Relaxed structures from a DFT study of an adlayer of CH2CHCH2 on Si-terminated NiSi2(111)

They can include metastable forms and reference structures, such as a clean host or a free molecule. Learned potentials proposed many of the starting structures, and made any amorphous part.

A slab (C30H50Ni36Si72), relaxed in rev-vdW-DF2 with the first 54 atoms held:
188
Lattice="11.5344 0 0 -5.7672 9.9891 0 0 0 30" pbc="T T F"
Si 0 2.22 6
Si 3.845 2.22 6
Si 7.69 2.22 6
Si -1.922 5.55 6
Si 1.922 5.55 6
Si 5.767 5.55 6
Si -3.845 8.879 6
Si 0 8.879 6
Si 3.845 8.879 6
Ni 1.922 1.11 6.785
Ni 5.767 1.11 6.785
Ni 9.612 1.11 6.785
Ni 0 4.44 6.785
Ni 3.845 4.44 6.785
Ni 7.69 4.44 6.785
Ni -1.922 7.769 6.785
Ni 1.922 7.769 6.785
Ni 5.767 7.769 6.785
Si 0 0 7.57
Si 3.845 0 7.57
Si 7.69 0 7.57
Si -1.922 3.33 7.57
Si 1.922 3.33 7.57
Si 5.767 3.33 7.57
Si -3.845 6.659 7.57
Si 0 6.659 7.57
Si 3.845 6.659 7.57
Si 1.922 1.11 9.139
Si 5.767 1.11 9.139
Si 9.612 1.11 9.139
Si 0 4.44 9.139
Si 3.845 4.44 9.139
Si 7.69 4.44 9.139
Si -1.922 7.769 9.139
Si 1.922 7.769 9.139
Si 5.767 7.769 9.139
Ni 0 0 9.924
Ni 3.845 0 9.924
Ni 7.69 0 9.924
Ni -1.922 3.33 9.924
Ni 1.922 3.33 9.924
Ni 5.767 3.33 9.924
Ni -3.845 6.659 9.924
Ni 0 6.659 9.924
Ni 3.845 6.659 9.924
Si 0 2.22 10.709
Si 3.845 2.22 10.709
Si 7.69 2.22 10.709
Si -1.922 5.55 10.709
Si 1.922 5.55 10.709
Si 5.767 5.55 10.709
Si -3.845 8.879 10.709
Si 0 8.879 10.709
Si 3.845 8.879 10.709
Si 0.019 0 12.286
Si 7.713 0.007 12.285
Si -1.897 3.331 12.279
Si 1.967 3.296 12.292
Si 5.798 3.307 12.291
Si -3.831 6.638 12.291
Si 0.02 6.637 12.298
Si 3.869 6.644 12.303
Si -1.893 9.964 12.295
Ni 0.024 2.224 13.031
Ni 7.724 2.231 13.015
Ni -1.917 5.541 13.026
Ni 1.935 5.508 13.033
Ni -3.834 8.869 13.031
Ni 0.038 8.877 13.041
Ni 3.865 8.893 13.044
Ni 3.902 2.166 13.064
Ni 5.801 5.513 13.053
Si 1.934 1.106 13.776
Si 9.633 1.132 13.825
Si 3.874 4.402 13.767
Si 1.947 7.737 13.757
Si 5.791 7.74 13.765
Si -1.897 7.763 13.786
Si 5.854 1.106 13.888
Si -0.004 4.423 13.865
Si 7.723 4.409 13.923
Si -1.907 5.545 15.435
Si 3.995 2.121 15.539
Si 0.029 2.207 15.489
Si 7.803 2.217 15.47
Si 1.942 5.416 15.485
Si 5.841 5.458 15.538
Si 0.068 8.818 15.483
Si 3.838 8.768 15.479
Si -3.824 8.851 15.475
Ni 2 1.095 15.998
Ni 3.894 4.333 15.992
Ni 1.946 7.623 15.989
Ni 5.788 7.688 15.995
Ni -1.898 7.757 16.032
Ni 9.675 0.947 16.061
Ni -0.05 4.438 16.142
Ni 5.933 1.051 16.155
Ni 7.796 4.413 16.229
Si 3.869 6.56 16.829
Si 1.954 3.29 16.932
Si 0.017 6.629 16.924
Si -1.829 9.94 16.899
Si 5.819 9.862 16.858
Si -3.769 6.684 16.963
Si 1.974 9.803 17.035
Si 5.821 3.321 17.087
H 9.287 1.608 17.576
Si -1.84 4.033 17.676
C 9.85 2.254 18.328
H -0.647 1.926 18.373
H 4.991 5.503 18.531
H 0.311 8.363 18.475
H -4.273 9.327 18.516
H 1.169 1.058 18.617
H 3.588 1.457 18.602
H 2.715 8.18 18.582
C 0.694 0.071 18.7
H 7.264 2.3 18.722
C 4.07 6.088 18.675
C -0.066 7.348 18.713
H 6.359 7.499 18.701
C 3.774 0.382 18.758
H 0.539 3.15 18.848
H 4.147 3.499 18.839
C 1.554 3.577 18.826
C 7.268 6.89 18.821
C 2.636 9.253 18.833
H 3.661 9.655 18.841
H 1.382 4.664 18.89
H 3.304 5.345 18.931
C 5.218 3.262 18.967
H -1.121 7.501 18.961
H 6.903 5.887 19.062
H 5.256 2.198 19.196
H -2.918 9.986 19.181
H -1.893 5.941 19.301
H 5.865 0.395 19.428
C -2.055 4.865 19.4
H 4.605 8.04 19.51
C 9.132 2.004 19.584
C 7.809 2.071 19.634
H 8.407 4.737 19.607
H 1.736 6.592 19.747
C 4.843 0.214 19.764
C 4.303 7.039 19.795
H -2.716 8.184 19.755
C 0.674 6.813 19.881
C -3.473 7.427 19.967
H 2.611 2.064 20.076
C 2.265 3.098 20.051
H 6.027 5.017 20.106
C -5.507 9.85 20.106
C 5.696 3.984 20.186
C 2.038 9.299 20.196
H 1.01 8.981 20.269
H 5.893 8.821 20.428
H 9.712 1.72 20.456
H 7.249 1.876 20.538
H -0.228 4.222 20.495
C -1.305 4.359 20.588
H 0.389 1.859 20.871
C 0.218 0.801 21.061
C 0.149 6.721 21.107
C 4.216 6.755 21.098
C -1.159 9.922 21.053
C 2.373 3.805 21.181
C -3.673 7.092 21.247
H 2.007 4.828 21.256
H -0.894 6.961 21.305
C 5.621 3.49 21.427
C 2.654 9.511 21.363
H -2.176 9.766 21.425
H 3.697 9.807 21.444
H 3.925 5.77 21.459
H 7.119 6.348 21.543
H 5.268 2.477 21.631
C -1.864 4.103 21.779
H 4.443 7.514 21.849
H -0.347 9.848 21.779
H 8.594 4.193 21.939
H 0.748 6.402 21.963
H -3.097 7.557 22.049
H 0.004 0.525 22.096
H 2.821 3.369 22.076
H 5.923 4.094 22.287
H 2.102 9.382 22.298
H -1.258 3.766 22.624

A slab (C33H55Ni36Si72), relaxed in rev-vdW-DF2 with the first 54 atoms held:
196
Lattice="11.5344 0 0 -5.7672 9.9891 0 0 0 30" pbc="T T F"
Si 0 2.22 6
Si 3.845 2.22 6
Si 7.69 2.22 6
Si -1.922 5.55 6
Si 1.922 5.55 6
Si 5.767 5.55 6
Si -3.845 8.879 6
Si 0 8.879 6
Si 3.845 8.879 6
Ni 1.922 1.11 6.785
Ni 5.767 1.11 6.785
Ni 9.612 1.11 6.785
Ni 0 4.44 6.785
Ni 3.845 4.44 6.785
Ni 7.69 4.44 6.785
Ni -1.922 7.769 6.785
Ni 1.922 7.769 6.785
Ni 5.767 7.769 6.785
Si 0 0 7.57
Si 3.845 0 7.57
Si 7.69 0 7.57
Si -1.922 3.33 7.57
Si 1.922 3.33 7.57
Si 5.767 3.33 7.57
Si -3.845 6.659 7.57
Si 0 6.659 7.57
Si 3.845 6.659 7.57
Si 1.922 1.11 9.139
Si 5.767 1.11 9.139
Si 9.612 1.11 9.139
Si 0 4.44 9.139
Si 3.845 4.44 9.139
Si 7.69 4.44 9.139
Si -1.922 7.769 9.139
Si 1.922 7.769 9.139
Si 5.767 7.769 9.139
Ni 0 0 9.924
Ni 3.845 0 9.924
Ni 7.69 0 9.924
Ni -1.922 3.33 9.924
Ni 1.922 3.33 9.924
Ni 5.767 3.33 9.924
Ni -3.845 6.659 9.924
Ni 0 6.659 9.924
Ni 3.845 6.659 9.924
Si 0 2.22 10.709
Si 3.845 2.22 10.709
Si 7.69 2.22 10.709
Si -1.922 5.55 10.709
Si 1.922 5.55 10.709
Si 5.767 5.55 10.709
Si -3.845 8.879 10.709
Si 0 8.879 10.709
Si 3.845 8.879 10.709
Si 1.922 3.31 12.298
Si 5.823 3.281 12.29
Si 9.609 3.322 12.296
Si -3.804 6.637 12.277
Si 0.034 6.631 12.279
Si 3.892 6.627 12.282
Si -5.75 9.987 12.302
Si -1.869 9.965 12.273
Si 1.975 9.959 12.272
Ni 3.882 2.178 13.028
Ni -1.906 5.547 13.046
Ni 1.969 5.539 13.043
Ni 5.848 5.493 13.026
Ni 3.882 8.839 13.037
Ni -3.786 8.862 13.034
Ni 0.07 8.851 13.018
Ni -0.032 2.224 13.1
Ni 7.735 2.155 13.055
Si 1.942 1.103 13.738
Si 3.91 4.417 13.731
Si 5.813 7.713 13.738
Si -1.838 7.758 13.814
Si 5.808 1.069 13.869
Si 7.753 4.373 13.903
Si 0.002 4.473 13.853
Si 1.953 7.77 13.935
Si 9.608 1.039 13.97
Si 3.756 2.286 15.448
Si 1.889 5.615 15.435
Si 3.918 8.762 15.431
Si 0.063 8.925 15.405
Si -3.926 8.987 15.431
Si 7.736 2.043 15.532
Si -0.167 2.286 15.534
Si 5.833 5.392 15.495
Si -1.947 5.649 15.516
Ni 3.776 4.513 15.947
Ni 1.748 1.206 15.954
Ni 5.854 7.668 15.953
Ni -2.044 7.944 16.023
Ni 5.674 1.29 16.115
Ni -0.02 4.632 16.12
Ni 7.766 4.274 16.163
Ni 9.575 0.887 16.319
Ni 2.012 7.749 16.287
Si 3.675 0.189 16.848
Si 1.855 3.38 16.779
Si 7.652 6.524 16.91
Si 3.932 6.617 16.897
Si -1.868 3.25 17.01
Si 5.784 9.844 16.952
H 6.057 0.189 17.559
H -1.294 8.201 17.627
Si 0.589 6.437 17.679
Si 6.571 2.988 17.755
Si 2.578 9.414 17.89
H 4.601 4.399 18.16
H -3.985 9.159 18.279
H 3.41 2.918 18.386
H -0.013 3.575 18.425
C -0.616 7.749 18.404
H -2.373 5.943 18.517
H 5.664 6.599 18.514
C 0.774 9.825 18.501
C 2.476 3.45 18.588
H 2.78 4.489 18.734
C 4.619 6.915 18.666
H 4.687 8.002 18.683
C -4.873 9.684 18.683
C 3.76 0.597 18.763
H 1.198 0.731 18.826
H 2.869 1.224 18.823
H 4.614 1.28 18.802
C -1.047 3.398 18.759
C 5.399 4.028 18.826
C -3.305 6.485 18.775
H 8.484 1.849 18.869
H -3.029 7.529 18.946
H 6.023 4.898 19.039
H -1.206 7.176 19.109
C 0.129 8.733 19.102
H 6.705 0.651 19.199
H -1.367 4.345 19.216
H 10.595 1.295 19.338
C 7.739 2.564 19.264
H 8.288 3.508 19.332
H 1.004 4.755 19.436
C 0.954 5.838 19.508
H 1.176 2.057 19.706
C -1.04 2.3 19.752
C 1.849 2.897 19.824
H 1.955 6.16 19.817
C 3.184 9.449 19.757
H 3.706 5.36 19.909
H 4.24 9.177 19.852
H 8.954 0.532 19.985
H 4.301 2.543 20.029
C 4.142 6.35 19.959
H 6.2 8.007 20.02
H -2.594 8.816 19.956
C -5.157 9.079 20.006
C -2.039 9.75 19.998
C 4.916 3.431 20.097
H 7.447 4.88 20.094
C 7.779 5.912 20.076
H 0.241 8.593 20.174
H -1.073 5.845 20.434
C -0.015 6.055 20.625
C 7.38 2.17 20.655
H 1.999 7.814 20.671
H 6.772 1.274 20.808
C 2.413 8.797 20.861
C -1.057 2.472 21.076
C 1.995 3.34 21.077
C 4.192 0.118 21.207
C 4.303 6.829 21.196
C -5.026 9.694 21.189
H 1.006 0.755 21.283
C 5.17 3.845 21.34
H 2.59 4.213 21.337
C -3.635 6.514 21.267
H 4.741 1.043 21.386
H -3.281 7.538 21.386
H 4.745 7.789 21.442
H -1.068 3.469 21.518
H 5.782 4.715 21.565
H 10.518 1.627 21.764
C 7.815 2.773 21.77
H 8.375 3.705 21.753
H 1.471 2.847 21.899
C 0.294 6.356 21.894
H 3.945 6.241 22.047
H -5.155 9.138 22.122
C 2.242 9.312 22.087
H -1.716 9.446 22.066
H 4.79 3.28 22.196
H 7.627 5.984 22.183
H 1.321 6.533 22.221
H 8.421 0.292 22.367
H -0.486 6.411 22.658
H 7.527 2.396 22.754
H 1.697 8.758 22.855

A slab (C33H55Ni36Si72), relaxed in rev-vdW-DF2 with the first 54 atoms held:
196
Lattice="11.5344 0 0 -5.7672 9.9891 0 0 0 30" pbc="T T F"
Si 0 2.22 6
Si 3.845 2.22 6
Si 7.69 2.22 6
Si -1.922 5.55 6
Si 1.922 5.55 6
Si 5.767 5.55 6
Si -3.845 8.879 6
Si 0 8.879 6
Si 3.845 8.879 6
Ni 1.922 1.11 6.785
Ni 5.767 1.11 6.785
Ni 9.612 1.11 6.785
Ni 0 4.44 6.785
Ni 3.845 4.44 6.785
Ni 7.69 4.44 6.785
Ni -1.922 7.769 6.785
Ni 1.922 7.769 6.785
Ni 5.767 7.769 6.785
Si 0 0 7.57
Si 3.845 0 7.57
Si 7.69 0 7.57
Si -1.922 3.33 7.57
Si 1.922 3.33 7.57
Si 5.767 3.33 7.57
Si -3.845 6.659 7.57
Si 0 6.659 7.57
Si 3.845 6.659 7.57
Si 1.922 1.11 9.139
Si 5.767 1.11 9.139
Si 9.612 1.11 9.139
Si 0 4.44 9.139
Si 3.845 4.44 9.139
Si 7.69 4.44 9.139
Si -1.922 7.769 9.139
Si 1.922 7.769 9.139
Si 5.767 7.769 9.139
Ni 0 0 9.924
Ni 3.845 0 9.924
Ni 7.69 0 9.924
Ni -1.922 3.33 9.924
Ni 1.922 3.33 9.924
Ni 5.767 3.33 9.924
Ni -3.845 6.659 9.924
Ni 0 6.659 9.924
Ni 3.845 6.659 9.924
Si 0 2.22 10.709
Si 3.845 2.22 10.709
Si 7.69 2.22 10.709
Si -1.922 5.55 10.709
Si 1.922 5.55 10.709
Si 5.767 5.55 10.709
Si -3.845 8.879 10.709
Si 0 8.879 10.709
Si 3.845 8.879 10.709
Si 0.018 0 12.304
Si 1.922 3.305 12.3
Si 5.807 3.301 12.292
Si 9.602 3.315 12.3
Si -3.804 6.631 12.284
Si 0.032 6.628 12.277
Si 3.89 6.631 12.29
Si -1.871 9.978 12.275
Si 1.968 9.985 12.268
Ni 3.884 2.187 13.038
Ni 7.707 2.184 13.047
Ni 1.962 5.533 13.026
Ni -3.784 8.864 13.034
Ni 0.077 8.865 12.996
Ni 3.867 8.861 13.029
Ni -0.032 2.219 13.101
Ni -1.902 5.527 13.051
Ni 5.847 5.507 13.054
Si 1.942 1.113 13.743
Si 5.8 7.739 13.72
Si 3.903 4.422 13.762
Si -1.829 7.753 13.756
Si 5.799 1.076 13.906
Si 9.58 1.079 13.946
Si 0.004 4.455 13.88
Si 1.948 7.76 13.897
Si 7.748 4.377 13.964
Si 1.893 5.571 15.403
Si 3.872 8.81 15.423
Si 0.057 8.898 15.367
Si 7.669 2.101 15.531
Si 3.755 2.276 15.494
Si 5.821 5.426 15.534
Si -1.91 5.6 15.525
Si -3.909 8.968 15.452
Si -0.176 2.268 15.575
Ni 5.811 7.725 15.929
Ni -2.011 7.913 15.943
Ni 1.769 1.195 15.954
Ni 3.777 4.5 15.988
Ni 5.641 1.258 16.168
Ni 7.759 4.298 16.249
Ni 0.01 4.563 16.161
Ni 1.993 7.718 16.227
Ni 9.51 0.958 16.258
Si 7.689 6.6 16.816
Si 3.637 0.126 16.908
Si 1.886 3.354 16.881
Si 3.899 6.631 16.889
Si 5.749 9.894 16.868
Si -1.876 3.286 17.145
H 5.904 0.003 17.53
H -1.246 8.019 17.532
Si 0.684 6.37 17.661
Si 6.556 2.889 17.834
Si 2.49 9.401 17.772
H 4.695 4.41 18.325
H 5.598 6.23 18.316
H 0.918 1.227 18.435
C -0.644 7.565 18.357
H 3.409 2.713 18.492
C 0.674 9.678 18.456
H -0.014 3.271 18.618
C 4.721 6.818 18.614
H -3.043 7.907 18.603
H 5.084 7.851 18.625
C 0.197 0.441 18.715
C 2.525 3.324 18.712
C -3.729 7.053 18.669
H 2.921 4.332 18.848
C 3.596 0.384 18.873
H 10.802 0.978 18.9
H 4.327 1.202 18.931
H 8.528 1.852 18.887
C -1.036 3.568 18.908
H 2.615 0.856 18.981
C 5.494 3.984 18.953
H -0.991 4.662 18.981
H -1.277 6.927 18.978
H 6.851 7.493 18.955
H 6.547 0.532 19.129
C 0.069 8.564 19.079
H 6.204 4.789 19.195
C 7.694 2.405 19.349
H -2.763 5.204 19.433
H 1.085 4.756 19.46
C 1.175 5.843 19.478
H 4.281 8.972 19.508
H 8.063 3.418 19.559
C 3.266 9.361 19.557
H 2.235 6.04 19.662
C -3.294 6.107 19.74
H 9.169 0.429 19.814
H -4.25 9.066 19.819
C -5.068 9.764 19.944
H 1.212 2.008 19.954
C 1.884 2.854 19.985
H 3.87 5.378 20.038
C 4.342 6.351 19.967
H 0.225 8.424 20.147
H -2.338 8.505 20.124
C -1.985 9.536 20.111
H 4.388 2.507 20.166
C -1.302 2.966 20.242
C 5.004 3.399 20.226
H 10.041 1.896 20.26
H 2.112 7.754 20.506
H -0.699 6.325 20.591
H 7.016 0.749 20.688
C 7.371 1.778 20.667
C 0.386 6.226 20.694
C 2.587 8.703 20.707
C -3.504 6.309 21.047
C 4.666 6.932 21.123
C 0.345 0.047 21.206
C 2.075 3.356 21.209
H 5.166 7.894 21.183
C 4.224 0.018 21.291
H 4.595 1.032 21.433
C -1.225 3.552 21.439
H 2.709 4.215 21.414
H -4.051 7.18 21.417
H 11.088 0.745 21.478
C 5.258 3.857 21.451
H -1.014 4.606 21.578
H 5.886 4.729 21.625
H -3.148 5.595 21.792
C 7.547 2.316 21.876
C 0.87 6.341 21.937
H 7.876 3.342 22.022
C 2.584 9.133 21.975
H -4.897 9.554 22.035
H 1.567 2.903 22.063
H 4.402 6.457 22.071
H 1.933 6.246 22.165
H -1.514 9.346 22.161
H 8.831 0.076 22.274
H -1.352 2.955 22.345
H 4.886 3.328 22.332
H 7.294 1.747 22.774
H 0.202 6.537 22.78
H 2.106 8.545 22.761

A slab (C33H55Ni36Si72), relaxed in rev-vdW-DF2 with the first 54 atoms held:
196
Lattice="11.5344 0 0 -5.7672 9.9891 0 0 0 30" pbc="T T F"
Si 0 2.22 6
Si 3.845 2.22 6
Si 7.69 2.22 6
Si -1.922 5.55 6
Si 1.922 5.55 6
Si 5.767 5.55 6
Si -3.845 8.879 6
Si 0 8.879 6
Si 3.845 8.879 6
Ni 1.922 1.11 6.785
Ni 5.767 1.11 6.785
Ni 9.612 1.11 6.785
Ni 0 4.44 6.785
Ni 3.845 4.44 6.785
Ni 7.69 4.44 6.785
Ni -1.922 7.769 6.785
Ni 1.922 7.769 6.785
Ni 5.767 7.769 6.785
Si 0 0 7.57
Si 3.845 0 7.57
Si 7.69 0 7.57
Si -1.922 3.33 7.57
Si 1.922 3.33 7.57
Si 5.767 3.33 7.57
Si -3.845 6.659 7.57
Si 0 6.659 7.57
Si 3.845 6.659 7.57
Si 1.922 1.11 9.139
Si 5.767 1.11 9.139
Si 9.612 1.11 9.139
Si 0 4.44 9.139
Si 3.845 4.44 9.139
Si 7.69 4.44 9.139
Si -1.922 7.769 9.139
Si 1.922 7.769 9.139
Si 5.767 7.769 9.139
Ni 0 0 9.924
Ni 3.845 0 9.924
Ni 7.69 0 9.924
Ni -1.922 3.33 9.924
Ni 1.922 3.33 9.924
Ni 5.767 3.33 9.924
Ni -3.845 6.659 9.924
Ni 0 6.659 9.924
Ni 3.845 6.659 9.924
Si 0 2.22 10.709
Si 3.845 2.22 10.709
Si 7.69 2.22 10.709
Si -1.922 5.55 10.709
Si 1.922 5.55 10.709
Si 5.767 5.55 10.709
Si -3.845 8.879 10.709
Si 0 8.879 10.709
Si 3.845 8.879 10.709
Si 1.927 3.304 12.301
Si 5.806 3.304 12.294
Si 9.613 3.315 12.298
Si -3.811 6.634 12.287
Si 0.028 6.627 12.276
Si 3.882 6.645 12.289
Si -5.744 9.988 12.307
Si -1.875 9.971 12.277
Si 1.966 9.985 12.272
Ni 3.883 2.183 13.035
Ni 7.719 2.189 13.044
Ni 1.965 5.535 13.018
Ni 5.823 5.523 13.035
Ni -3.785 8.858 13.046
Ni 0.074 8.854 13.001
Ni 3.871 8.871 13.033
Ni -0.02 2.218 13.101
Ni -1.905 5.527 13.052
Si 1.944 1.106 13.757
Si 3.898 4.422 13.77
Si 5.796 7.741 13.76
Si -1.833 7.753 13.774
Si 5.803 1.069 13.864
Si 7.723 4.402 13.916
Si 0.011 4.458 13.854
Si 1.956 7.76 13.898
Si 9.593 1.083 13.962
Si 1.902 5.567 15.394
Si 3.869 8.836 15.429
Si 0.048 8.889 15.378
Si 7.668 2.108 15.507
Si 3.743 2.262 15.491
Si 5.773 5.471 15.514
Si -1.939 5.586 15.508
Si -3.941 8.956 15.481
Si -0.155 2.266 15.585
Ni 1.762 1.171 15.97
Ni 3.759 4.479 16.001
Ni 5.784 7.746 15.981
Ni -2.038 7.879 15.97
Ni 5.666 1.237 16.107
Ni 0.03 4.551 16.125
Ni 7.671 4.329 16.182
Ni 2.011 7.713 16.225
Ni 9.52 0.997 16.295
Si 3.687 0.102 16.832
Si 1.868 3.326 16.923
Si 3.904 6.608 16.92
Si 7.677 6.593 16.921
Si 9.574 3.357 16.986
Si 5.704 9.931 16.972
H 5.939 0.023 17.578
H -1.24 8.018 17.557
Si 0.724 6.408 17.66
Si 2.491 9.394 17.74
Si 6.652 2.806 17.815
H 4.676 4.199 18.253
H -0.752 4.843 18.349
H 5.61 6.13 18.323
C -0.636 7.565 18.384
H 3.431 2.754 18.482
C 0.702 9.665 18.495
H 0.973 1.176 18.556
H 2.829 1.089 18.737
C -1.5 4.116 18.701
C 4.734 6.708 18.653
H 5.107 7.733 18.722
H -4.229 9.52 18.723
C 0.641 0.149 18.785
C 3.739 0.49 18.762
H 4.58 1.188 18.779
C 2.529 3.307 18.761
C -3.737 7.098 18.815
H -2.93 7.831 18.814
C 5.489 3.825 18.896
H 2.874 4.336 18.861
H 6.871 7.679 18.894
H 8.76 2.022 18.971
H -1.256 6.916 19.003
H -2.339 4.713 19.077
H 6.141 4.679 19.084
C 0.089 8.551 19.107
H 6.613 0.504 19.185
H -0.184 2.519 19.315
C 7.819 2.444 19.367
H 1.042 4.679 19.367
H 4.314 8.937 19.394
C 1.152 5.762 19.468
C 3.298 9.321 19.478
H 8.033 3.494 19.599
H 9.208 0.394 19.711
C -0.883 3.251 19.718
H 2.201 5.951 19.711
H 3.879 5.21 20.012
C 4.334 6.193 19.98
H 1.69 1.772 20.147
C 2.064 2.789 20.088
H 7.165 5.429 20.123
C 7.853 6.271 20.055
H -2.925 9.045 20.149
C -2.111 9.755 20.055
C 0.123 0.184 20.18
H 4.453 2.35 20.164
C 5.062 3.244 20.193
H 0.211 8.407 20.178
H 10.897 0.937 20.375
H 2.13 7.724 20.443
H -0.782 5.943 20.504
C 0.292 6.067 20.647
C 2.641 8.658 20.642
H 7.295 0.738 20.707
C 7.578 1.788 20.685
C -1.044 3.345 21.039
C 4.355 0.012 21.175
H 5.186 0.717 21.225
C -2.975 6.542 21.162
C 4.624 6.75 21.156
H -2.274 7.374 21.237
H 5.117 7.714 21.244
H -4.443 8.718 21.215
C 2.191 3.398 21.269
C -5.191 9.508 21.252
C 5.353 3.692 21.415
H 2.579 4.406 21.395
H -1.688 4.103 21.479
H 5.954 4.58 21.601
H -0.503 2.704 21.735
C 7.793 2.325 21.89
C 0.698 6.332 21.895
C 2.689 9.082 21.911
H 8.043 3.374 22.036
H -3.085 5.918 22.053
H 4.345 6.252 22.089
H -1.656 9.47 22.098
H 8.984 0.003 22.195
H 1.901 2.874 22.183
H 1.752 6.425 22.164
H -5.611 9.725 22.238
H 5.01 3.142 22.295
H -0.027 6.445 22.704
H 2.218 8.51 22.713
H 7.637 1.733 22.795

A slab (C33H55Ni36Si72), relaxed in rev-vdW-DF2 with the first 54 atoms held:
196
Lattice="11.5344 0 0 -5.7672 9.9891 0 0 0 30" pbc="T T F"
Si 0 2.22 6
Si 3.845 2.22 6
Si 7.69 2.22 6
Si -1.922 5.55 6
Si 1.922 5.55 6
Si 5.767 5.55 6
Si -3.845 8.879 6
Si 0 8.879 6
Si 3.845 8.879 6
Ni 1.922 1.11 6.785
Ni 5.767 1.11 6.785
Ni 9.612 1.11 6.785
Ni 0 4.44 6.785
Ni 3.845 4.44 6.785
Ni 7.69 4.44 6.785
Ni -1.922 7.769 6.785
Ni 1.922 7.769 6.785
Ni 5.767 7.769 6.785
Si 0 0 7.57
Si 3.845 0 7.57
Si 7.69 0 7.57
Si -1.922 3.33 7.57
Si 1.922 3.33 7.57
Si 5.767 3.33 7.57
Si -3.845 6.659 7.57
Si 0 6.659 7.57
Si 3.845 6.659 7.57
Si 1.922 1.11 9.139
Si 5.767 1.11 9.139
Si 9.612 1.11 9.139
Si 0 4.44 9.139
Si 3.845 4.44 9.139
Si 7.69 4.44 9.139
Si -1.922 7.769 9.139
Si 1.922 7.769 9.139
Si 5.767 7.769 9.139
Ni 0 0 9.924
Ni 3.845 0 9.924
Ni 7.69 0 9.924
Ni -1.922 3.33 9.924
Ni 1.922 3.33 9.924
Ni 5.767 3.33 9.924
Ni -3.845 6.659 9.924
Ni 0 6.659 9.924
Ni 3.845 6.659 9.924
Si 0 2.22 10.709
Si 3.845 2.22 10.709
Si 7.69 2.22 10.709
Si -1.922 5.55 10.709
Si 1.922 5.55 10.709
Si 5.767 5.55 10.709
Si -3.845 8.879 10.709
Si 0 8.879 10.709
Si 3.845 8.879 10.709
Si 0.021 0 12.301
Si 1.923 3.31 12.3
Si 5.825 3.281 12.291
Si 9.611 3.318 12.297
Si -3.805 6.635 12.277
Si 0.031 6.631 12.279
Si 3.893 6.632 12.281
Si -1.868 9.964 12.273
Si 1.974 9.96 12.272
Ni 3.886 2.178 13.029
Ni -1.908 5.543 13.046
Ni 1.971 5.543 13.038
Ni 5.846 5.495 13.026
Ni 0.068 8.849 13.02
Ni 3.884 8.848 13.034
Ni -3.783 8.859 13.033
Ni -0.029 2.223 13.111
Ni 7.736 2.155 13.058
Si 1.948 1.099 13.733
Si 3.911 4.417 13.728
Si 5.812 7.717 13.735
Si -1.838 7.755 13.815
Si 5.811 1.065 13.874
Si 7.749 4.372 13.905
Si 0.004 4.474 13.85
Si 1.958 7.778 13.927
Si 9.609 1.043 13.982
Si 3.762 2.279 15.448
Si 1.896 5.623 15.418
Si 3.925 8.774 15.426
Si 0.06 8.915 15.413
Si -3.915 8.975 15.432
Si 7.736 2.044 15.54
Si 5.832 5.397 15.496
Si -1.951 5.641 15.513
Si -0.165 2.279 15.554
Ni 1.758 1.192 15.947
Ni 3.778 4.516 15.942
Ni 5.856 7.673 15.949
Ni -2.033 7.934 16.028
Ni 5.675 1.281 16.119
Ni -0.014 4.635 16.117
Ni 7.755 4.275 16.166
Ni 9.577 0.893 16.34
Ni 2.023 7.758 16.274
Si 1.847 3.38 16.737
Si 3.686 0.167 16.866
Si 7.654 6.53 16.906
Si 3.942 6.626 16.901
Si -1.861 3.283 17.014
Si 5.79 9.843 16.952
H 6.056 0.135 17.553
Si 0.625 6.42 17.649
Si 6.534 2.972 17.743
H -1.322 8.097 17.715
Si 2.589 9.399 17.921
H 4.588 4.398 18.158
H 3.363 2.789 18.338
H -3.974 9.17 18.277
C 2.473 3.398 18.527
H -2.362 5.986 18.509
H 5.683 6.59 18.511
C -0.592 7.687 18.465
C 0.771 9.795 18.499
H -0.095 3.834 18.559
H 2.89 4.397 18.652
C 4.643 6.921 18.671
H 4.726 8.008 18.685
C -4.859 9.701 18.679
C 3.776 0.561 18.79
H 1.215 0.748 18.812
H 4.622 1.256 18.825
H 8.466 1.854 18.841
C -1.122 3.506 18.795
C 5.371 4.007 18.83
C -3.3 6.513 18.764
H 2.877 1.171 18.884
H -3.03 7.557 18.939
H 6.006 4.865 19.059
C 0.153 8.699 19.123
H 6.695 0.633 19.184
C 7.703 2.548 19.243
H -1.604 4.384 19.248
H -1.103 7.071 19.208
H 10.614 1.385 19.289
H 8.221 3.507 19.312
H 1.891 5.231 19.515
C 1.239 6.087 19.482
H 1.03 2.15 19.611
H 1.876 6.965 19.634
C -1.068 2.367 19.747
C 1.771 2.928 19.748
H 4.279 9.217 19.847
C 3.216 9.477 19.793
H 8.994 0.573 19.948
H 3.714 5.387 19.924
H 4.217 2.549 20.022
C 4.173 6.365 19.971
H 6.215 8.04 20.036
H -2.523 8.761 19.986
C -5.134 9.11 20.01
C -1.988 9.707 20.021
C 4.861 3.415 20.095
H 7.444 4.894 20.059
C 7.782 5.925 20.057
H 0.328 8.569 20.188
H -0.286 4.946 20.521
C 7.353 2.154 20.635
C 0.263 5.883 20.591
H 6.783 1.236 20.8
C 1.912 3.362 21.003
H 2.172 7.891 20.96
C 2.544 8.907 21.009
C -1.111 2.459 21.079
C 4.246 0.091 21.225
C 4.356 6.835 21.208
C -4.981 9.738 21.183
H 1.067 0.796 21.258
C 5.118 3.82 21.34
H 2.579 4.17 21.296
C -3.639 6.511 21.256
H 4.772 1.03 21.393
H -3.283 7.532 21.391
H 4.817 7.786 21.454
H -1.196 3.417 21.592
H 5.755 4.672 21.567
H 10.505 1.576 21.713
C 7.753 2.796 21.74
H 8.275 3.75 21.707
C 0.017 6.612 21.692
H 1.307 2.924 21.801
H 0.511 7.55 21.941
H 3.993 6.251 22.059
H -5.103 9.195 22.124
H -1.646 9.423 22.089
H 4.714 3.27 22.193
H 7.616 5.971 22.164
C 2.474 9.496 22.211
H 8.626 0.507 22.399
H -0.723 6.256 22.413
H 7.471 2.431 22.73
H 2.038 8.961 23.06
